Relaxed surfaces of BeNi (Cmcm)

Miller indices refer to the conventional cell with roughly a = 2.5 Å, b = 8.1 Å, c = 3.5 Å. A slab's termination, or an adsorbate's site, needn't be the most stable one. Unless it was free, the lattice is the bulk crystal's, which may come from another functional.

A (010) slab (4 Be and 4 Ni atoms), relaxed in RPBE:
8
Lattice="2.504 0 0 0 3.5762 0 0 0 21.0308" pbc="T T F"
Be 0 2.682 7.032
Ni 1.252 0.894 7.668
Ni 0 2.682 9.245
Be 1.252 0.894 9.865
Be 1.252 2.682 11.166
Ni 0 0.894 11.786
Ni 1.252 2.682 13.362
Be 0 0.894 13.998

A (010) slab with H added as an adsorbate (16 Be, 1 H and 16 Ni atoms), relaxed in RPBE with the first 16 atoms held:
33
Lattice="5.0081 3.5762 0 -5.0081 3.5762 0 0 0 21.0308" pbc="T T F"
Be -2.504 2.682 5.782
Be 0 2.682 5.782
Be 2.504 2.682 5.782
Be 0 6.258 5.782
Ni -1.252 0.894 6.418
Ni 1.252 0.894 6.418
Ni -1.252 4.47 6.418
Ni 1.252 4.47 6.418
Ni -2.504 2.682 7.995
Ni 0 2.682 7.995
Ni 2.504 2.682 7.995
Ni 0 6.258 7.995
Be -1.252 0.894 8.615
Be 1.252 0.894 8.615
Be -1.252 4.47 8.615
Be 1.252 4.47 8.615
Be -3.746 2.682 9.908
Be -1.254 2.682 9.923
Be 1.254 2.682 9.923
Be 3.746 2.682 9.908
Ni 0 0.886 10.513
Ni 0 4.479 10.513
Ni -2.504 4.47 10.555
Ni 2.504 4.47 10.555
Ni -3.753 2.682 12.105
Ni 3.753 2.682 12.105
Ni -1.263 2.682 12.155
Ni 1.263 2.682 12.155
Be 0 0.874 12.726
Be 0 4.49 12.726
Be -2.504 4.47 12.76
Be 2.504 4.47 12.76
H 0 2.682 13.244

A (010) slab with H added as an adsorbate (16 Be, 1 H and 16 Ni atoms), relaxed in RPBE with the first 16 atoms held:
33
Lattice="5.0081 3.5762 0 -5.0081 3.5762 0 0 0 21.0308" pbc="T T F"
Be -2.504 2.682 5.782
Be 0 2.682 5.782
Be 2.504 2.682 5.782
Be 0 6.258 5.782
Ni -1.252 0.894 6.418
Ni 1.252 0.894 6.418
Ni -1.252 4.47 6.418
Ni 1.252 4.47 6.418
Ni -2.504 2.682 7.995
Ni 0 2.682 7.995
Ni 2.504 2.682 7.995
Ni 0 6.258 7.995
Be -1.252 0.894 8.615
Be 1.252 0.894 8.615
Be -1.252 4.47 8.615
Be 1.252 4.47 8.615
Be -1.252 2.682 9.928
Be 1.267 2.682 9.908
Be 3.756 2.688 9.911
Be 1.238 6.258 9.908
Ni -0.001 0.912 10.542
Ni -2.501 4.456 10.536
Ni -0.003 4.456 10.536
Ni 2.505 4.488 10.542
Ni -3.777 2.716 12.097
Ni 1.273 2.716 12.097
Ni -1.252 6.236 12.091
Ni -1.252 2.751 12.176
Be -2.554 4.512 12.744
Be 0.05 4.512 12.744
Be -0.058 0.926 12.758
Be 2.562 4.502 12.758
H -1.252 1.811 13.504

A (010) slab with CO added as an adsorbate (16 Be, 1 C, 16 Ni and 1 O atoms), relaxed in RPBE with the first 16 atoms held:
34
Lattice="5.0081 3.5762 0 -5.0081 3.5762 0 0 0 21.0308" pbc="T T F"
Be -2.504 2.682 5.782
Be 0 2.682 5.782
Be 2.504 2.682 5.782
Be 0 6.258 5.782
Ni -1.252 0.894 6.418
Ni 1.252 0.894 6.418
Ni -1.252 4.47 6.418
Ni 1.252 4.47 6.418
Ni -2.504 2.682 7.995
Ni 0 2.682 7.995
Ni 2.504 2.682 7.995
Ni 0 6.258 7.995
Be -1.252 0.894 8.615
Be 1.252 0.894 8.615
Be -1.252 4.47 8.615
Be 1.252 4.47 8.615
Be -3.757 2.682 9.932
Be -1.251 2.682 9.932
Be 1.251 2.682 9.902
Be 3.757 2.682 9.902
Ni -2.504 4.47 10.521
Ni 2.504 4.471 10.521
Ni 0 0.894 10.556
Ni 0 4.471 10.556
Ni 1.227 2.683 12.09
Ni -1.227 6.259 12.09
Ni -3.75 2.683 12.243
Ni -1.259 2.683 12.243
Be 2.504 4.373 12.723
Be -2.504 4.568 12.723
Be -0.001 0.895 12.758
Be 0.001 4.471 12.758
C -2.504 2.685 13.707
O -2.504 2.683 14.906

A (010) slab with CO added as an adsorbate (16 Be, 1 C, 16 Ni and 1 O atoms), relaxed in RPBE with the first 16 atoms held:
34
Lattice="5.0081 3.5762 0 -5.0081 3.5762 0 0 0 21.0308" pbc="T T F"
Be -2.504 2.682 5.782
Be 0 2.682 5.782
Be 2.504 2.682 5.782
Be 0 6.258 5.782
Ni -1.252 0.894 6.418
Ni 1.252 0.894 6.418
Ni -1.252 4.47 6.418
Ni 1.252 4.47 6.418
Ni -2.504 2.682 7.995
Ni 0 2.682 7.995
Ni 2.504 2.682 7.995
Ni 0 6.258 7.995
Be -1.252 0.894 8.615
Be 1.252 0.894 8.615
Be -1.252 4.47 8.615
Be 1.252 4.47 8.615
Be -3.756 2.682 9.912
Be -1.275 2.682 9.903
Be 1.252 2.682 9.949
Be -1.23 6.258 9.902
Ni 0.005 0.915 10.54
Ni 0.005 4.45 10.54
Ni 2.499 4.449 10.541
Ni -2.509 4.492 10.541
Ni -3.75 2.682 12.101
Ni -1.26 2.682 12.09
Ni -1.233 6.258 12.089
Ni 1.257 2.682 12.325
Be -0.047 0.846 12.726
Be -2.443 4.424 12.726
Be -0.047 4.518 12.726
Be 2.565 4.517 12.726
C 1.247 2.682 14.088
O 1.241 2.682 15.255

A (010) slab with CO added as an adsorbate (16 Be, 1 C, 16 Ni and 1 O atoms), relaxed in RPBE with the first 16 atoms held:
34
Lattice="5.0081 3.5762 0 -5.0081 3.5762 0 0 0 21.0308" pbc="T T F"
Be -2.504 2.682 5.782
Be 0 2.682 5.782
Be 2.504 2.682 5.782
Be 0 6.258 5.782
Ni -1.252 0.894 6.418
Ni 1.252 0.894 6.418
Ni -1.252 4.47 6.418
Ni 1.252 4.47 6.418
Ni -2.504 2.682 7.995
Ni 0 2.682 7.995
Ni 2.504 2.682 7.995
Ni 0 6.258 7.995
Be -1.252 0.894 8.615
Be 1.252 0.894 8.615
Be -1.252 4.47 8.615
Be 1.252 4.47 8.615
Be -3.74 2.687 9.894
Be -1.268 2.687 9.894
Be 1.272 2.682 9.916
Be 3.736 2.682 9.916
Ni -0.002 0.896 10.516
Ni 0.002 4.472 10.516
Ni -2.504 4.474 10.612
Ni 2.504 4.481 10.557
Ni -1.21 2.711 12.113
Ni 1.26 2.701 12.118
Ni 3.748 2.701 12.118
Ni 1.21 6.287 12.113
Be -0.041 0.922 12.703
Be 0.041 4.498 12.703
Be 2.504 4.512 12.866
Be -2.504 4.576 13.023
C -2.504 2.648 13.512
O -2.504 3.573 14.404
